Relaxed point defects in Sc6Al16Pd7 (R3m)

Each is one defect in a periodic cell, named by the atoms that it adds and removes. Nearby atoms may have rearranged, and its site needn't be the most stable one. Unless it was free, the lattice is the bulk crystal's, which may come from another functional.

One interstitial N atom (Al32NPd14Sc12), relaxed in r2SCAN with the lattice free:
59
Lattice="-8.8025 0 0 4.4013 7.6232 0 -22.0064 -12.7054 -14.3099" pbc="T T T"
Pd -21.998 -7.62 -13.205
Al -27.888 -11.021 -13.086
Al -24.911 -11.021 -13.086
Al -26.4 -8.442 -13.086
Sc -21.998 -10.662 -12.87
Sc -24.632 -6.1 -12.87
Sc -19.364 -6.1 -12.87
Al -24.15 -8.862 -11.632
Al -19.847 -8.862 -11.632
Al -21.998 -5.136 -11.632
Al -21.998 -7.62 -10.791
Pd -17.597 -7.628 -10.674
Al -17.597 -5.079 -10.714
Pd -19.804 -3.805 -10.674
Pd -15.39 -3.805 -10.674
Al -13.196 -2.538 -10.736
Al -19.834 -6.371 -9.815
Al -15.36 -6.371 -9.815
Al -17.597 -2.496 -9.815
Sc -13.196 -4.38 -8.426
Sc -14.791 -1.617 -8.426
Sc -11.601 -1.617 -8.426
Al -17.597 -6.701 -8.242
Al -19.002 -4.268 -8.242
Al -16.192 -4.268 -8.242
Al -8.795 0.003 -8.142
Pd -19.895 -6.406 -7.217
Pd -15.299 -6.406 -7.217
Pd -17.597 -2.426 -7.217
N -13.196 -2.538 -7.126
Pd -17.597 -5.079 -5.977
Al -10.249 -0.837 -5.934
Al -7.34 -0.837 -5.934
Al -8.795 1.683 -5.934
Sc -14.807 -3.469 -5.834
Sc -11.584 -3.469 -5.834
Sc -13.196 -0.677 -5.834
Al -8.795 -2.637 -4.528
Al -11.081 1.323 -4.528
Al -6.508 1.323 -4.528
Pd -11.005 -1.273 -3.564
Pd -6.584 -1.273 -3.564
Al -8.795 0.003 -3.558
Al -4.393 2.544 -3.561
Pd -8.795 2.556 -3.564
Al -13.196 -2.538 -3.527
Al -4.393 0.025 -2.692
Al -6.575 3.803 -2.692
Al -2.212 3.803 -2.692
Sc -7.069 0.999 -1.402
Sc -1.718 0.999 -1.402
Sc -4.393 5.634 -1.402
Al 0.008 3.436 -1.098
Al -1.42 5.91 -1.098
Al 1.436 5.91 -1.098
Al -4.393 2.544 -0.931
Pd -4.393 0.118 -0.059
Pd -6.494 3.757 -0.059
Pd -2.292 3.757 -0.059
